Relaxed structures from a DFT study of interstitial Ru at the Lomer edge dislocation in Si (Fd-3m)

They can include metastable forms and reference structures, such as a clean host or a free molecule. Learned potentials proposed many of the starting structures, and made any amorphous part.

The defect in the dipole's cell (RuSi560, charge +2), relaxed in r2SCAN:
561
Lattice="19.118 -19.3038 -1.9265 19.1181 19.3038 1.9234 0 0 15.3992" pbc="T T T"
Si 19.188 -17.251 -0.002
Si 21.208 -15.867 -0.002
Si 17.376 -15.84 -0.002
Si 15.9 -11.676 0.002
Si 19.63 -11.739 -0.001
Si 23.469 -11.733 -0.002
Si 12.141 -11.527 0.026
Si 25.449 -10.37 -0.002
Si 10.194 -10.288 -0.004
Si 14.069 -10.274 0.006
Si 17.789 -10.314 -0.001
Si 21.553 -10.344 -0.002
Si 8.273 -6.466 0
Si 12.114 -6.467 -0.001
Si 15.827 -6.305 0
Si 19.53 -6.193 -0.002
Si 23.396 -6.166 -0.002
Si 27.351 -6.038 -0.002
Si 31.276 -6.039 -0.002
Si 10.194 -5.233 -0.001
Si 6.489 -5.018 0
Si 13.899 -5.019 -0.001
Si 17.58 -4.812 -0.001
Si 21.395 -4.806 -0.002
Si 25.291 -4.741 -0.002
Si 33.336 -4.744 -0.002
Si 29.313 -4.577 -0.002
Si 9.002 -1.241 -0.001
Si 11.384 -1.241 0
Si 5.409 -0.763 0
Si 14.976 -0.763 -0.001
Si 1.537 -0.709 0
Si 18.847 -0.71 -0.001
Si 22.714 -0.676 -0.001
Si 35.901 -0.67 -0.002
Si 31.966 -0.564 -0.002
Si 26.64 -0.534 -0.003
Si 18.849 -18.594 1.924
Si 17.577 -14.486 1.923
Si 21.393 -14.497 1.922
Si 19.53 -13.106 1.923
Si 23.394 -13.135 1.922
Si 15.826 -12.991 1.924
Si 10.192 -9.007 1.925
Si 14.056 -8.997 1.931
Si 17.786 -8.98 1.925
Si 21.552 -8.954 1.923
Si 25.449 -8.935 1.923
Si 29.312 -8.929 1.923
Si 8.262 -7.741 1.924
Si 12.127 -7.744 1.921
Si 15.902 -7.614 1.927
Si 19.63 -7.559 1.924
Si 23.471 -7.569 1.923
Si 27.376 -7.485 1.923
Si 10.193 -3.988 1.924
Si 6.583 -3.718 1.924
Si 13.804 -3.718 1.923
Si 17.387 -3.458 1.924
Si 21.213 -3.437 1.923
Si 25.164 -3.34 1.919
Si 33.466 -3.347 1.923
Si 29.316 -3.115 1.922
Si 8.505 -2.474 1.924
Si 11.882 -2.474 1.925
Si 4.985 -2.096 1.925
Si 15.402 -2.095 1.923
Si 19.198 -2.052 1.924
Si 23.056 -2.024 1.925
Si 35.567 -2.022 1.923
Si 27.065 -1.891 1.92
Si 31.567 -1.903 1.927
Si 7.937 1.896 1.925
Si 12.45 1.896 1.925
Si 3.932 2.022 1.925
Si 16.456 2.021 1.924
Si 20.324 2.052 1.925
Si 24.134 2.085 1.918
Si 34.502 2.096 1.922
Si 30.979 2.47 1.916
Si 10.193 3.112 1.924
Si 6.04 3.344 1.924
Si 14.347 3.343 1.925
Si 18.3 3.437 1.925
Si 22.139 3.461 1.928
Si 25.717 3.742 1.926
Si 32.903 3.73 1.927
Si 29.326 4.045 1.913
Si 8.257 7.482 1.924
Si 12.13 7.482 1.924
Si 16.035 7.569 1.925
Si 19.874 7.563 1.926
Si 23.601 7.647 1.947
Si 27.388 7.736 1.937
Si 10.193 8.925 1.924
Si 14.055 8.933 1.925
Si 17.951 8.958 1.925
Si 21.707 8.999 1.927
Si 25.461 9.007 1.916
Si 23.682 12.997 1.923
Si 16.112 13.134 1.925
Si 19.975 13.111 1.925
Si 18.11 14.498 1.924
Si 21.927 14.489 1.923
Si 27.652 2.426 1.994
Si 19.201 -17.251 3.848
Si 21.216 -15.866 3.848
Si 17.393 -15.842 3.848
Si 15.894 -11.679 3.849
Si 19.628 -11.74 3.848
Si 23.468 -11.733 3.847
Si 25.449 -10.37 3.847
Si 14.05 -10.294 3.847
Si 17.785 -10.317 3.848
Si 21.552 -10.345 3.847
Si 8.273 -6.467 3.85
Si 12.115 -6.467 3.847
Si 19.53 -6.192 3.849
Si 23.397 -6.165 3.846
Si 27.351 -6.038 3.848
Si 31.275 -6.038 3.847
Si 10.194 -5.234 3.849
Si 6.489 -5.019 3.848
Si 13.899 -5.019 3.847
Si 17.58 -4.812 3.85
Si 21.396 -4.805 3.849
Si 25.292 -4.739 3.846
Si 33.336 -4.743 3.849
Si 29.312 -4.576 3.849
Si 9.002 -1.242 3.849
Si 11.384 -1.242 3.85
Si 5.41 -0.764 3.85
Si 14.975 -0.764 3.849
Si 1.541 -0.71 3.849
Si 18.847 -0.709 3.848
Si 22.718 -0.669 3.847
Si 35.907 -0.67 3.847
Si 31.973 -0.553 3.848
Si 7.544 0.547 3.85
Si 12.841 0.547 3.849
Si 3.602 0.669 3.85
Si 16.784 0.669 3.85
Si 34.1 0.764 3.85
Si 10.193 4.572 3.849
Si 6.168 4.741 3.849
Si 14.219 4.739 3.85
Si 18.113 4.806 3.85
Si 8.231 6.035 3.849
Si 12.155 6.035 3.849
Si 16.11 6.167 3.849
Si 19.976 6.195 3.849
Si 31.229 6.468 3.848
Si 25.463 10.293 3.846
Si 14.057 10.368 3.85
Si 16.036 11.733 3.85
Si 23.614 11.68 3.844
Si 12.13 11.818 3.85
Si 22.118 15.845 3.848
Si 18.292 15.867 3.849
Si 20.307 17.251 3.848
Si 12.122 -11.556 3.85
Si 10.199 -10.28 3.854
Si 15.827 -6.305 3.852
Si 26.65 -0.564 3.854
Si 20.658 0.71 3.851
Si 24.531 0.76 3.855
Si 28.144 1.198 3.908
Si 30.517 1.239 3.857
Si 21.93 4.814 3.852
Si 25.624 5.042 3.855
Si 33.014 5.024 3.853
Si 29.286 5.255 3.863
Si 23.679 6.309 3.851
Si 27.386 6.504 3.879
Si 17.955 10.347 3.85
Si 21.72 10.327 3.854
Si 19.873 11.746 3.85
Si 18.851 -18.594 5.773
Si 17.582 -14.486 5.773
Si 21.395 -14.496 5.772
Si 19.533 -13.106 5.773
Si 23.396 -13.135 5.772
Si 15.83 -12.992 5.774
Si 10.198 -8.995 5.775
Si 14.047 -9.01 5.774
Si 17.783 -8.982 5.773
Si 21.551 -8.954 5.772
Si 25.448 -8.935 5.772
Si 29.312 -8.929 5.772
Si 8.261 -7.74 5.775
Si 12.131 -7.737 5.774
Si 15.894 -7.623 5.773
Si 19.628 -7.56 5.773
Si 23.471 -7.568 5.771
Si 27.376 -7.486 5.773
Si 10.194 -3.99 5.774
Si 6.583 -3.72 5.774
Si 13.803 -3.72 5.774
Si 17.388 -3.455 5.772
Si 21.214 -3.434 5.773
Si 25.16 -3.347 5.773
Si 33.465 -3.344 5.772
Si 29.316 -3.116 5.774
Si 8.505 -2.476 5.774
Si 11.882 -2.475 5.775
Si 4.985 -2.097 5.775
Si 15.4 -2.096 5.774
Si 19.199 -2.05 5.773
Si 23.058 -2.02 5.774
Si 35.568 -2.021 5.772
Si 27.06 -1.908 5.779
Si 31.568 -1.898 5.775
Si 7.938 1.896 5.774
Si 12.447 1.896 5.774
Si 3.938 2.022 5.774
Si 16.448 2.021 5.774
Si 20.304 2.053 5.775
Si 24.099 2.098 5.774
Si 34.527 2.098 5.773
Si 27.621 2.481 5.794
Si 31.007 2.482 5.778
Si 10.192 3.111 5.774
Si 6.043 3.344 5.774
Si 14.342 3.343 5.775
Si 18.288 3.436 5.775
Si 22.114 3.458 5.777
Si 25.698 3.718 5.772
Si 32.931 3.721 5.775
Si 29.312 3.988 5.777
Si 8.257 7.482 5.774
Si 12.13 7.482 5.774
Si 16.037 7.569 5.774
Si 19.879 7.562 5.775
Si 23.613 7.626 5.775
Si 27.38 7.774 5.797
Si 10.193 8.925 5.774
Si 14.056 8.933 5.774
Si 17.954 8.955 5.774
Si 21.721 8.985 5.774
Si 25.449 9.021 5.778
Si 23.682 12.995 5.77
Si 16.112 13.135 5.775
Si 19.975 13.111 5.775
Si 18.11 14.498 5.774
Si 21.927 14.488 5.771
Si 19.201 -17.251 7.697
Si 21.216 -15.867 7.697
Si 17.393 -15.843 7.697
Si 15.894 -11.679 7.698
Si 19.628 -11.739 7.697
Si 23.468 -11.733 7.697
Si 12.122 -11.556 7.699
Si 25.448 -10.37 7.698
Si 10.199 -10.28 7.696
Si 14.05 -10.294 7.7
Si 17.784 -10.317 7.699
Si 21.552 -10.344 7.697
Si 8.273 -6.466 7.7
Si 12.115 -6.467 7.702
Si 15.827 -6.305 7.695
Si 19.531 -6.191 7.697
Si 23.395 -6.168 7.697
Si 27.351 -6.038 7.698
Si 31.276 -6.039 7.698
Si 10.194 -5.234 7.7
Si 6.489 -5.019 7.701
Si 13.899 -5.019 7.701
Si 17.58 -4.811 7.696
Si 21.397 -4.804 7.698
Si 25.289 -4.744 7.698
Si 33.335 -4.742 7.697
Si 29.313 -4.577 7.698
Si 9.002 -1.242 7.698
Si 11.384 -1.242 7.699
Si 5.411 -0.765 7.699
Si 14.974 -0.764 7.698
Si 1.543 -0.711 7.699
Si 18.845 -0.709 7.699
Si 22.719 -0.666 7.699
Si 35.908 -0.669 7.697
Si 26.659 -0.553 7.698
Si 31.969 -0.547 7.697
Si 7.545 0.547 7.699
Si 12.84 0.547 7.699
Si 3.604 0.669 7.699
Si 16.782 0.669 7.699
Si 20.655 0.71 7.699
Si 24.53 0.764 7.699
Si 34.101 0.764 7.697
Si 28.128 1.226 7.698
Si 30.509 1.24 7.698
Si 10.193 4.572 7.699
Si 6.169 4.741 7.699
Si 14.217 4.74 7.699
Si 18.109 4.807 7.699
Si 21.925 4.817 7.699
Si 25.606 5.027 7.698
Si 33.021 5.026 7.698
Si 29.314 5.245 7.699
Si 8.231 6.035 7.699
Si 12.155 6.035 7.699
Si 16.108 6.167 7.699
Si 19.973 6.195 7.699
Si 23.677 6.311 7.698
Si 27.391 6.472 7.699
Si 31.237 6.473 7.698
Si 17.955 10.346 7.699
Si 21.723 10.322 7.699
Si 25.451 10.309 7.699
Si 14.058 10.368 7.699
Si 16.036 11.733 7.699
Si 19.876 11.742 7.699
Si 23.607 11.69 7.698
Si 12.13 11.818 7.699
Si 22.12 15.842 7.698
Si 18.292 15.868 7.698
Si 20.309 17.25 7.698
Si 18.847 -18.594 9.622
Si 17.577 -14.486 9.621
Si 21.392 -14.497 9.622
Si 19.53 -13.106 9.622
Si 23.394 -13.136 9.622
Si 15.825 -12.991 9.623
Si 10.192 -9.007 9.624
Si 14.057 -8.996 9.615
Si 17.786 -8.98 9.622
Si 21.552 -8.953 9.623
Si 25.449 -8.935 9.623
Si 29.312 -8.929 9.623
Si 8.262 -7.741 9.626
Si 12.127 -7.744 9.627
Si 15.902 -7.613 9.621
Si 19.631 -7.558 9.622
Si 23.472 -7.568 9.624
Si 27.376 -7.485 9.623
Si 10.194 -3.988 9.624
Si 6.583 -3.718 9.625
Si 13.805 -3.718 9.625
Si 17.387 -3.457 9.623
Si 21.214 -3.434 9.623
Si 25.16 -3.347 9.622
Si 33.465 -3.345 9.623
Si 29.316 -3.116 9.622
Si 8.505 -2.474 9.624
Si 11.883 -2.474 9.624
Si 4.985 -2.095 9.625
Si 15.402 -2.094 9.624
Si 19.198 -2.051 9.623
Si 23.058 -2.02 9.622
Si 35.568 -2.021 9.621
Si 27.059 -1.907 9.616
Si 31.568 -1.898 9.62
Si 7.938 1.896 9.624
Si 12.447 1.896 9.624
Si 3.938 2.021 9.624
Si 16.448 2.021 9.624
Si 20.304 2.053 9.622
Si 24.099 2.098 9.623
Si 34.526 2.097 9.62
Si 27.621 2.481 9.602
Si 31.007 2.481 9.619
Si 10.192 3.111 9.624
Si 6.043 3.344 9.624
Si 14.342 3.343 9.624
Si 18.288 3.436 9.624
Si 22.114 3.458 9.622
Si 25.698 3.718 9.623
Si 32.931 3.721 9.619
Si 29.312 3.988 9.621
Si 8.256 7.482 9.624
Si 12.13 7.482 9.624
Si 16.037 7.569 9.624
Si 19.879 7.562 9.624
Si 23.613 7.626 9.621
Si 27.379 7.774 9.601
Si 10.193 8.925 9.624
Si 14.056 8.933 9.624
Si 17.953 8.956 9.625
Si 21.721 8.985 9.624
Si 25.449 9.021 9.62
Si 23.682 12.996 9.627
Si 16.111 13.136 9.624
Si 19.975 13.112 9.622
Si 18.11 14.499 9.623
Si 21.927 14.489 9.626
Si 19.188 -17.251 11.548
Si 21.208 -15.866 11.547
Si 17.377 -15.84 11.546
Si 15.9 -11.676 11.545
Si 19.63 -11.739 11.547
Si 23.468 -11.734 11.547
Si 12.142 -11.526 11.522
Si 25.449 -10.37 11.547
Si 14.069 -10.274 11.54
Si 17.789 -10.314 11.547
Si 21.553 -10.344 11.547
Si 8.273 -6.466 11.55
Si 12.115 -6.467 11.549
Si 15.827 -6.305 11.548
Si 19.53 -6.192 11.547
Si 23.397 -6.165 11.549
Si 27.351 -6.038 11.548
Si 31.275 -6.038 11.548
Si 10.194 -5.233 11.55
Si 6.489 -5.018 11.55
Si 13.899 -5.019 11.549
Si 17.58 -4.811 11.548
Si 21.396 -4.805 11.548
Si 25.292 -4.739 11.549
Si 33.336 -4.743 11.547
Si 29.312 -4.576 11.546
Si 9.002 -1.241 11.549
Si 11.384 -1.242 11.549
Si 5.41 -0.763 11.55
Si 14.975 -0.763 11.549
Si 1.54 -0.71 11.55
Si 18.846 -0.71 11.549
Si 35.906 -0.67 11.547
Si 26.65 -0.564 11.542
Si 31.974 -0.554 11.547
Si 7.544 0.547 11.549
Si 12.841 0.547 11.549
Si 3.602 0.669 11.549
Si 16.784 0.669 11.548
Si 20.658 0.709 11.545
Si 24.531 0.76 11.542
Si 34.099 0.764 11.544
Si 28.144 1.198 11.488
Si 30.518 1.238 11.54
Si 10.193 4.572 11.549
Si 6.168 4.741 11.549
Si 14.218 4.739 11.549
Si 18.112 4.806 11.549
Si 21.93 4.814 11.546
Si 25.623 5.041 11.541
Si 33.014 5.024 11.542
Si 29.284 5.255 11.534
Si 8.23 6.035 11.549
Si 12.155 6.035 11.549
Si 16.11 6.167 11.55
Si 19.976 6.195 11.549
Si 23.678 6.309 11.545
Si 27.384 6.504 11.519
Si 31.228 6.467 11.548
Si 17.954 10.348 11.548
Si 21.719 10.328 11.543
Si 14.057 10.368 11.549
Si 16.035 11.734 11.549
Si 19.873 11.747 11.547
Si 12.13 11.818 11.549
Si 22.118 15.845 11.549
Si 18.292 15.868 11.549
Si 20.307 17.252 11.548
Si 10.194 -10.288 11.553
Si 22.718 -0.669 11.55
Si 25.462 10.294 11.551
Si 23.614 11.681 11.553
Si 27.651 2.425 13.399
Si 23.601 7.648 13.448
Si 18.843 -18.594 13.473
Si 17.584 -14.489 13.472
Si 21.394 -14.498 13.472
Si 19.534 -13.105 13.472
Si 23.395 -13.135 13.472
Si 15.842 -12.984 13.473
Si 10.193 -9.005 13.474
Si 14.053 -9.001 13.473
Si 17.785 -8.98 13.473
Si 21.552 -8.954 13.472
Si 25.449 -8.935 13.472
Si 29.312 -8.929 13.472
Si 8.262 -7.74 13.474
Si 12.128 -7.743 13.473
Si 15.899 -7.616 13.473
Si 19.63 -7.559 13.472
Si 23.471 -7.569 13.472
Si 27.376 -7.485 13.472
Si 10.194 -3.988 13.474
Si 6.583 -3.717 13.475
Si 13.804 -3.718 13.474
Si 17.388 -3.457 13.473
Si 21.213 -3.437 13.473
Si 25.164 -3.34 13.476
Si 33.466 -3.347 13.473
Si 29.315 -3.116 13.473
Si 8.505 -2.473 13.474
Si 11.883 -2.474 13.474
Si 4.985 -2.095 13.475
Si 15.402 -2.095 13.473
Si 19.199 -2.052 13.473
Si 23.056 -2.023 13.472
Si 35.567 -2.021 13.472
Si 27.065 -1.892 13.475
Si 31.566 -1.904 13.468
Si 7.937 1.897 13.474
Si 12.45 1.896 13.474
Si 3.932 2.022 13.474
Si 16.457 2.021 13.474
Si 20.324 2.049 13.473
Si 24.133 2.084 13.479
Si 34.503 2.097 13.472
Si 30.978 2.471 13.481
Si 10.193 3.112 13.474
Si 6.04 3.344 13.474
Si 14.347 3.343 13.474
Si 18.301 3.437 13.474
Si 22.139 3.46 13.47
Si 25.718 3.74 13.469
Si 32.903 3.729 13.468
Si 29.324 4.045 13.485
Si 8.257 7.482 13.474
Si 12.13 7.482 13.474
Si 16.035 7.569 13.474
Si 19.874 7.563 13.472
Si 27.387 7.735 13.461
Si 10.193 8.925 13.474
Si 14.055 8.933 13.474
Si 17.951 8.958 13.474
Si 21.707 8.999 13.469
Si 25.462 9.008 13.481
Si 23.682 12.997 13.474
Si 16.111 13.135 13.474
Si 19.975 13.112 13.473
Si 18.11 14.499 13.474
Si 21.926 14.489 13.474
Si 7.543 0.547 15.399
Si 12.843 0.547 15.399
Si 3.6 0.669 15.399
Si 16.786 0.668 15.399
Si 20.66 0.708 15.399
Si 24.524 0.753 15.398
Si 34.089 0.763 15.396
Si 28.145 1.237 15.397
Si 30.52 1.236 15.398
Ru 27.512 3.848 15.396
Si 10.193 4.572 15.399
Si 6.168 4.74 15.399
Si 14.217 4.739 15.399
Si 18.107 4.804 15.399
Si 21.906 4.803 15.399
Si 33.042 5.017 15.397
Si 25.483 5.089 15.397
Si 29.427 5.339 15.399
Si 8.231 6.035 15.399
Si 12.155 6.035 15.399
Si 16.107 6.168 15.399
Si 19.963 6.199 15.399
Si 23.595 6.371 15.397
Si 27.388 6.46 15.399
Si 31.327 6.548 15.397
Si 17.954 10.347 15.399
Si 21.72 10.328 15.398
Si 25.46 10.299 15.398
Si 14.057 10.368 15.399
Si 16.035 11.733 15.399
Si 19.873 11.746 15.398
Si 23.612 11.684 15.398
Si 12.13 11.818 15.399
Si 22.118 15.845 15.399
Si 18.292 15.868 15.399
Si 20.307 17.252 15.398
